Relaxed structures from a DFT study of Hg on Zn's site at the coherent twin boundary on (111) in ZnTe (F-43m)

They can include metastable forms and reference structures, such as a clean host or a free molecule. Learned potentials proposed many of the starting structures, and made any amorphous part.

A guest at one site (HgTe120Zn119), relaxed in r2SCAN:
240
Lattice="12.9704 -7.4884 0 0 14.9769 0 0 0 35.3345" pbc="T T T"
Te 6.486 -3.745 2.626
Te 10.809 -3.744 2.627
Te 0 0 2.628
Te 4.323 0 2.627
Te 8.647 0 2.621
Te 2.161 3.744 2.627
Te 6.485 3.744 2.626
Te 10.809 3.744 2.627
Te 0 7.489 2.626
Te 4.323 7.488 2.62
Te 8.647 7.488 2.627
Te 2.162 11.233 2.627
Zn 8.647 -4.992 3.508
Zn 2.161 -1.248 3.51
Zn 6.487 -1.247 3.504
Zn 10.807 -1.247 3.504
Zn 0 2.496 3.51
Zn 4.323 2.496 3.508
Zn 8.647 2.494 3.504
Zn 2.163 6.242 3.504
Zn 6.483 6.241 3.504
Zn 10.809 6.241 3.51
Zn 0 9.985 3.508
Zn 4.324 9.983 3.504
Te 6.49 -1.247 6.149
Te 10.805 -1.244 6.149
Te 8.645 2.491 6.149
Te 2.165 6.244 6.149
Te 6.48 6.241 6.149
Te 4.325 9.98 6.149
Te 8.647 -4.993 6.154
Te 2.163 -1.249 6.156
Te 0 2.498 6.156
Te 4.323 2.496 6.154
Te 10.807 6.24 6.156
Te 0 9.985 6.154
Zn 10.808 -6.24 7.044
Zn 4.331 -2.501 7.025
Zn 8.649 -2.497 7.042
Zn 2.162 1.249 7.043
Zn 6.484 1.247 7.042
Zn 10.808 1.25 7.042
Zn 0 5.002 7.026
Zn 4.322 4.992 7.042
Zn 8.639 4.988 7.025
Zn 2.162 8.738 7.042
Zn 6.487 8.735 7.042
Zn 0 12.48 7.043
Te 10.809 -6.241 9.7
Te 4.343 -2.508 9.677
Te 8.652 -2.498 9.699
Te 2.16 1.247 9.7
Te 6.481 1.244 9.699
Te 10.807 1.254 9.699
Te 0 5.015 9.678
Te 4.317 4.991 9.699
Te 8.627 4.981 9.677
Te 2.163 8.742 9.699
Te 6.489 8.732 9.699
Te 0 12.482 9.7
Zn 8.648 -4.993 10.589
Zn 2.182 -1.261 10.553
Zn 6.49 -1.252 10.586
Zn 10.808 -1.242 10.586
Zn 0 2.52 10.553
Zn 4.321 2.495 10.589
Zn 8.641 2.493 10.586
Zn 2.161 6.247 10.586
Zn 6.479 6.237 10.586
Zn 10.787 6.228 10.553
Zn 0 9.986 10.589
Zn 4.329 9.981 10.586
Te 8.652 -4.995 13.236
Te 2.286 -1.32 13.184
Te 6.509 -1.258 13.232
Te 10.805 -1.223 13.232
Te 4.319 2.493 13.236
Te 8.627 2.481 13.232
Te 0 2.64 13.184
Te 6.462 6.231 13.232
Te 10.685 6.169 13.184
Te 2.165 6.265 13.232
Te 0 9.99 13.236
Te 4.343 9.969 13.232
Zn 6.493 -3.749 14.122
Zn 10.788 -3.71 14.122
Hg 0 0.001 14.125
Zn 4.363 -0.001 14.122
Zn 8.647 0 14.125
Zn 6.477 3.74 14.122
Zn 10.789 3.71 14.122
Zn 2.181 3.778 14.122
Zn 0 7.497 14.122
Zn 4.323 7.489 14.125
Zn 8.607 7.488 14.122
Zn 2.181 11.198 14.122
Te 6.485 -3.745 16.77
Te 10.808 -3.744 16.77
Te 4.324 0 16.77
Te 8.647 0 16.773
Te 2.162 3.744 16.77
Te 6.485 3.744 16.77
Te 10.809 3.743 16.77
Te 0 7.489 16.77
Te 4.323 7.488 16.772
Te 8.646 7.489 16.77
Te 2.161 11.232 16.77
Te 0 0 16.927
Zn 10.785 -6.227 17.689
Zn 4.324 -2.497 17.653
Zn 8.647 -2.497 17.655
Zn 6.485 1.248 17.655
Zn 10.808 1.248 17.655
Zn 2.185 1.261 17.689
Zn 0 4.993 17.653
Zn 4.323 4.992 17.655
Zn 8.646 4.992 17.653
Zn 2.161 8.736 17.655
Zn 6.485 8.736 17.655
Zn 0 12.453 17.689
Te 10.796 -6.233 20.331
Te 4.323 -2.496 20.301
Te 8.644 -2.496 20.303
Te 6.487 1.25 20.303
Te 10.809 1.245 20.303
Te 2.174 1.255 20.331
Te 0 4.991 20.301
Te 4.326 4.993 20.303
Te 8.648 4.992 20.301
Te 2.161 8.734 20.303
Te 6.483 8.738 20.303
Te 0 12.466 20.331
Zn 8.635 -4.986 21.201
Zn 10.808 -1.251 21.185
Zn 2.164 -1.25 21.192
Zn 6.483 -1.247 21.185
Zn 0 2.498 21.192
Zn 4.335 2.503 21.201
Zn 8.649 2.496 21.185
Zn 2.162 6.238 21.185
Zn 6.486 6.242 21.184
Zn 10.806 6.239 21.192
Zn 0 9.97 21.201
Zn 4.321 9.985 21.185
Te 8.642 -4.99 23.843
Te 2.163 -1.249 23.838
Te 6.484 -1.248 23.832
Te 10.808 -1.249 23.832
Te 0 2.497 23.838
Te 4.328 2.499 23.843
Te 8.648 2.496 23.832
Te 2.162 6.239 23.832
Te 6.486 6.241 23.832
Te 10.807 6.239 23.838
Te 0 9.978 23.843
Te 4.322 9.985 23.832
Zn 6.48 -3.742 24.724
Zn 10.807 -3.744 24.722
Zn 0 0 24.721
Zn 4.324 0 24.722
Zn 8.647 0 24.719
Zn 2.163 3.745 24.722
Zn 6.49 3.747 24.724
Zn 10.808 3.743 24.722
Zn 0 7.482 24.724
Zn 4.323 7.488 24.719
Zn 8.645 7.489 24.722
Zn 2.162 11.231 24.722
Te 6.483 -3.743 27.379
Te 10.808 -3.744 27.378
Te 0 0 27.377
Te 4.324 0 27.378
Te 8.647 0 27.375
Te 2.162 3.744 27.378
Te 6.487 3.745 27.379
Te 10.809 3.744 27.378
Te 0 7.486 27.379
Te 4.323 7.488 27.375
Te 8.647 7.488 27.378
Te 2.162 11.232 27.378
Zn 8.646 -4.992 28.262
Zn 2.162 -1.248 28.263
Zn 6.486 -1.247 28.263
Zn 10.808 -1.248 28.263
Zn 0 2.496 28.263
Zn 4.324 2.497 28.262
Zn 8.648 2.495 28.263
Zn 2.163 6.24 28.263
Zn 6.485 6.241 28.263
Zn 10.809 6.24 28.263
Zn 0 9.984 28.262
Zn 4.323 9.984 28.263
Te 8.647 -4.993 30.906
Te 2.162 -1.248 30.907
Te 6.485 -1.248 30.907
Te 10.808 -1.248 30.907
Te 0 2.496 30.907
Te 4.323 2.496 30.906
Te 8.647 2.496 30.907
Te 2.162 6.24 30.907
Te 6.485 6.24 30.907
Te 10.809 6.24 30.907
Te 0 9.985 30.906
Te 4.323 9.984 30.907
Zn 10.809 -6.241 31.788
Zn 4.324 -2.496 31.788
Zn 8.647 -2.497 31.787
Zn 2.162 1.248 31.788
Zn 6.485 1.248 31.787
Zn 10.809 1.248 31.787
Zn 0 4.992 31.788
Zn 4.323 4.992 31.787
Zn 8.647 4.992 31.788
Zn 2.161 8.737 31.787
Zn 6.486 8.737 31.787
Zn 0 12.481 31.788
Te 10.809 -6.241 34.434
Te 4.323 -2.496 34.434
Te 8.647 -2.497 34.433
Te 2.161 1.248 34.434
Te 6.484 1.248 34.433
Te 10.809 1.249 34.433
Te 0 4.992 34.434
Te 4.323 4.991 34.433
Te 8.647 4.992 34.434
Te 2.161 8.737 34.433
Te 6.486 8.736 34.433
Te 0 12.481 34.434
Zn 6.485 -3.744 35.314
Zn 10.809 -3.745 35.315
Zn 0 0 35.316
Zn 4.323 0 35.315
Zn 8.647 0 35.31
Zn 2.161 3.744 35.315
Zn 6.485 3.744 35.314
Zn 10.809 3.745 35.315
Zn 0 7.489 35.314
Zn 4.323 7.488 35.31
Zn 8.647 7.488 35.315
Zn 2.162 11.233 35.315

A guest at one site (HgTe120Zn119), relaxed in r2SCAN:
240
Lattice="12.9704 -7.4884 0 0 14.9769 0 0 0 35.3345" pbc="T T T"
Te 6.485 -3.744 2.632
Te 10.809 -3.743 2.632
Te 4.324 0 2.632
Te 8.647 0 2.635
Te 2.162 3.745 2.633
Te 6.486 3.745 2.632
Te 10.808 3.744 2.632
Te 0 7.488 2.632
Te 4.324 7.489 2.635
Te 8.646 7.488 2.632
Te 2.163 11.232 2.632
Te 0 0 2.788
Zn 8.647 -4.992 3.516
Zn 6.485 -1.248 3.517
Zn 10.809 -1.248 3.517
Zn 4.324 2.497 3.516
Zn 8.647 2.496 3.517
Zn 2.162 6.24 3.517
Zn 6.486 6.24 3.517
Zn 0 9.984 3.516
Zn 4.324 9.985 3.517
Zn 2.185 -1.261 3.55
Zn 0 2.523 3.551
Zn 10.786 6.227 3.551
Te 8.648 -4.993 6.164
Te 2.174 -1.255 6.192
Te 6.487 -1.25 6.165
Te 10.81 -1.246 6.165
Te 0 2.511 6.192
Te 4.323 2.496 6.164
Te 8.645 2.496 6.165
Te 2.161 6.243 6.165
Te 6.484 6.239 6.165
Te 10.796 6.233 6.192
Te 0 9.985 6.164
Te 4.326 9.984 6.165
Zn 10.807 -6.239 7.059
Zn 4.335 -2.503 7.068
Zn 8.649 -2.496 7.052
Zn 2.164 1.249 7.059
Zn 6.484 1.246 7.052
Zn 10.808 1.25 7.052
Zn 0 5.006 7.068
Zn 4.321 4.993 7.052
Zn 8.636 4.986 7.068
Zn 2.163 8.739 7.052
Zn 6.486 8.735 7.052
Zn 0 12.479 7.059
Te 10.808 -6.24 9.715
Te 4.328 -2.499 9.721
Te 8.648 -2.496 9.709
Te 2.162 1.248 9.715
Te 6.484 1.247 9.709
Te 10.808 1.249 9.709
Te 0 4.997 9.721
Te 4.322 4.992 9.709
Te 8.643 4.99 9.721
Te 2.162 8.738 9.709
Te 6.486 8.735 9.709
Te 0 12.48 9.715
Zn 8.646 -4.992 10.597
Zn 2.163 -1.249 10.598
Zn 6.489 -1.248 10.599
Zn 10.806 -1.245 10.599
Zn 0 2.498 10.598
Zn 4.324 2.497 10.597
Zn 8.645 2.493 10.599
Zn 2.164 6.243 10.599
Zn 6.481 6.241 10.599
Zn 10.807 6.24 10.598
Zn 0 9.983 10.597
Zn 4.325 9.981 10.599
Te 8.646 -4.992 13.242
Te 2.162 -1.248 13.243
Te 6.487 -1.247 13.243
Te 10.808 -1.247 13.243
Te 0 2.496 13.243
Te 4.324 2.497 13.242
Te 8.647 2.495 13.243
Te 2.163 6.241 13.243
Te 6.484 6.241 13.243
Te 10.809 6.24 13.243
Te 0 9.984 13.242
Te 4.324 9.983 13.243
Zn 6.485 -3.744 14.123
Zn 10.808 -3.744 14.122
Zn 0 0 14.123
Zn 4.324 0 14.122
Zn 8.647 0 14.126
Zn 2.162 3.744 14.122
Zn 6.486 3.744 14.123
Zn 10.809 3.744 14.122
Zn 0 7.488 14.123
Zn 4.324 7.488 14.126
Zn 8.647 7.489 14.122
Zn 2.162 11.232 14.122
Te 6.485 -3.744 16.769
Te 10.809 -3.744 16.769
Te 0 0 16.769
Te 4.324 0 16.769
Te 8.647 0 16.771
Te 2.162 3.744 16.769
Te 6.486 3.744 16.769
Te 10.809 3.744 16.769
Te 0 7.488 16.769
Te 4.324 7.488 16.771
Te 8.647 7.489 16.769
Te 2.162 11.233 16.769
Zn 8.647 -2.497 17.65
Zn 2.162 1.248 17.65
Zn 8.647 4.992 17.65
Zn 2.161 8.737 17.65
Zn 10.809 -6.24 17.65
Zn 4.323 -2.496 17.65
Zn 6.485 1.249 17.65
Zn 10.809 1.248 17.65
Zn 0 4.992 17.65
Zn 4.324 4.992 17.65
Zn 6.486 8.737 17.65
Zn 0 12.481 17.65
Te 10.809 -6.24 20.296
Te 4.323 -2.496 20.296
Te 8.647 -2.497 20.296
Te 2.162 1.248 20.296
Te 6.485 1.249 20.296
Te 10.809 1.248 20.296
Te 0 4.992 20.296
Te 4.324 4.992 20.296
Te 8.647 4.992 20.296
Te 2.161 8.736 20.296
Te 6.486 8.737 20.296
Te 0 12.481 20.296
Zn 8.647 -4.992 21.178
Zn 2.161 -1.248 21.177
Zn 6.485 -1.247 21.176
Zn 10.808 -1.248 21.176
Zn 0 2.496 21.177
Zn 4.324 2.496 21.178
Zn 8.648 2.496 21.176
Zn 2.162 6.24 21.176
Zn 6.485 6.241 21.176
Zn 10.809 6.24 21.177
Zn 0 9.984 21.178
Zn 4.323 9.984 21.176
Te 8.646 -4.992 23.823
Te 2.162 -1.248 23.823
Te 6.486 -1.246 23.821
Te 10.807 -1.249 23.821
Te 0 2.496 23.823
Te 4.325 2.497 23.823
Te 8.649 2.495 23.821
Te 2.164 6.24 23.821
Te 6.485 6.242 23.821
Te 10.809 6.241 23.823
Te 0 9.983 23.823
Te 4.322 9.983 23.821
Zn 6.482 -3.743 24.705
Zn 10.809 -3.744 24.709
Zn 0 0 24.711
Zn 4.323 0 24.709
Zn 8.647 0 24.711
Zn 2.162 3.744 24.709
Zn 6.489 3.746 24.705
Zn 10.809 3.744 24.709
Zn 0 7.485 24.705
Zn 4.324 7.488 24.711
Zn 8.647 7.488 24.709
Zn 2.162 11.233 24.709
Te 6.477 -3.739 27.359
Te 10.808 -3.746 27.364
Te 0 0 27.368
Te 4.323 0.001 27.364
Te 8.647 0 27.368
Te 2.163 3.743 27.364
Te 6.494 3.749 27.359
Te 10.81 3.744 27.364
Te 0 7.478 27.359
Te 4.324 7.488 27.368
Te 8.648 7.49 27.364
Te 2.161 11.233 27.364
Zn 8.638 -4.987 28.236
Zn 4.334 2.502 28.236
Zn 0 9.973 28.236
Zn 10.808 -1.251 28.253
Zn 2.162 -1.248 28.254
Zn 6.483 -1.246 28.253
Zn 0.001 2.496 28.254
Zn 8.651 2.497 28.253
Zn 2.163 6.237 28.253
Zn 6.488 6.243 28.253
Zn 10.809 6.24 28.254
Zn 4.321 9.985 28.253
Te 8.628 -4.981 30.877
Te 10.808 -1.254 30.899
Te 2.161 -1.248 30.899
Te 6.481 -1.244 30.899
Te 0 2.495 30.899
Te 4.343 2.507 30.877
Te 8.653 2.498 30.899
Te 2.163 6.235 30.899
Te 6.49 6.244 30.899
Te 10.81 6.241 30.899
Te 0 9.962 30.877
Te 4.318 9.986 30.899
Zn 10.788 -6.229 31.748
Zn 2.183 1.26 31.747
Zn 0 12.457 31.747
Zn 4.322 -2.495 31.785
Zn 8.641 -2.493 31.781
Zn 10.809 1.241 31.781
Zn 6.491 1.252 31.781
Zn 0 4.99 31.784
Zn 4.33 4.995 31.781
Zn 8.649 4.993 31.785
Zn 2.162 8.73 31.781
Zn 6.48 8.74 31.781
Te 10.685 -6.169 34.381
Te 4.319 -2.493 34.433
Te 8.627 -2.481 34.429
Te 10.806 1.223 34.429
Te 2.286 1.32 34.38
Te 6.509 1.258 34.429
Te 0.001 4.986 34.433
Te 4.344 5.008 34.429
Te 8.652 4.995 34.433
Te 2.165 8.712 34.429
Te 6.462 8.746 34.429
Te 0 12.337 34.38
Zn 6.478 -3.74 35.319
Zn 10.789 -3.71 35.319
Hg 0 0 35.321
Zn 4.363 0 35.319
Zn 8.647 0 35.323
Zn 6.493 3.749 35.319
Zn 10.79 3.71 35.32
Zn 2.182 3.778 35.32
Zn 0 7.48 35.319
Zn 4.324 7.489 35.323
Zn 8.608 7.489 35.319
Zn 2.181 11.199 35.319
